Relaxed surfaces of LaAsSe4Sr4 (I4/mmm)

Miller indices refer to the conventional cell with roughly a = 4.4 Å, c = 31.2 Å. A slab's termination, or an adsorbate's site, needn't be the most stable one. Unless it was free, the lattice is the bulk crystal's, which may come from another functional.

A (001) slab (1 As, 1 La, 4 Se and 4 Sr atoms), relaxed in r2SCAN+rVV10 with the first 2 atoms held:
10
Lattice="4.3961 0 0 0 4.3961 0 0 0 28.1178" pbc="T T F"
Sr 0 0 14.047
Se 2.198 2.198 14.04
Se 2.198 2.198 7.814
Sr 0 0 7.88
As 0 0 10.938
La 2.198 2.198 10.923
Se 0 0 17.168
Sr 2.198 2.198 17.187
Sr 0 0 20.233
Se 2.198 2.198 20.32

A (001) slab (1 As, 1 La, 4 Se and 4 Sr atoms), relaxed in r2SCAN+rVV10:
10
Lattice="4.3961 0 0 0 4.3961 0 0 0 28.1248" pbc="T T F"
Se 0 0 7.796
Sr 2.198 2.198 7.888
Sr 0 0 10.937
Se 2.198 2.198 10.962
As 0 0 14.062
La 2.198 2.198 14.062
Sr 0 0 17.188
Se 2.198 2.198 17.163
Sr 2.198 2.198 20.236
Se 0 0 20.329

A (110) slab (4 As, 4 La, 16 Se and 16 Sr atoms), relaxed in r2SCAN+rVV10:
40
Lattice="6.217 0 0 -3.1085 15.6036 0 0 0 24.9655" pbc="T T F"
Se 0 3.08 7.756
Se 3.109 6.241 7.777
Se 0 9.362 7.777
Se 3.109 12.524 7.756
As 3.109 0 7.934
Sr 3.109 3.099 7.856
Sr 0 6.238 7.86
Sr 3.109 9.365 7.86
Sr 0 12.504 7.856
La 0 0 7.975
As 0 0 10.929
La 3.109 0 10.933
Sr 0 3.125 10.906
Se 3.109 3.117 10.941
Se 0 6.244 10.927
Sr 3.109 6.239 10.902
Sr 0 9.365 10.902
Se 3.109 9.36 10.927
Se 0 12.487 10.941
Sr 3.109 12.478 10.906
La 0 0 14.033
As 3.109 0 14.036
Se 0 3.117 14.024
Se 3.109 6.244 14.039
Se 0 9.36 14.039
Se 3.109 12.487 14.024
Sr 3.109 3.125 14.06
Sr 0 6.239 14.063
Sr 3.109 9.365 14.063
Sr 0 12.478 14.06
As 0 0 17.031
La 3.109 0 16.99
Sr 0 3.099 17.11
Sr 3.109 6.238 17.105
Sr 0 9.365 17.105
Sr 3.109 12.504 17.11
Se 3.109 3.08 17.209
Se 0 6.241 17.189
Se 3.109 9.362 17.189
Se 0 12.524 17.209

A (112) slab (4 As, 4 La, 16 Se and 16 Sr atoms), relaxed in r2SCAN+rVV10 with the first 16 atoms held:
40
Lattice="6.217 0 0 0 15.9103 0 0 0 27.2237" pbc="T T F"
La 0 14.696 11.477
As 3.109 14.696 11.477
Se 0 1.832 12.084
Sr 3.109 1.839 12.085
Sr 0 4.904 12.696
Se 3.109 4.907 12.697
Se 0 7.966 13.306
Sr 3.109 7.969 13.306
Sr 0 11.035 13.917
Se 3.109 11.042 13.919
As 0 14.088 14.525
La 3.109 14.088 14.525
Sr 0 1.231 15.134
Se 3.109 1.225 15.132
Se 0 4.3 15.745
Sr 3.109 4.297 15.744
Se 3.109 12.497 7.727
Sr 0 12.531 7.84
As 0 15.394 8.566
La 3.109 15.353 8.592
Se 3.109 2.486 8.988
Sr 0 2.485 9.08
Se 0 5.519 9.618
Sr 3.109 5.502 9.696
Se 3.109 8.524 10.248
Sr 0 8.485 10.337
Sr 3.109 11.592 10.725
Se 0 11.599 10.765
Sr 0 7.405 16.509
Se 3.109 7.392 16.455
Sr 3.109 10.509 16.906
Se 0 10.493 16.997
La 0 13.503 17.419
As 3.109 13.494 17.464
Sr 3.109 0.559 18.136
Se 0 0.532 18.221
Sr 0 3.603 18.727
Se 3.109 3.552 18.793
Sr 3.109 6.456 19.36
Se 0 6.548 19.475
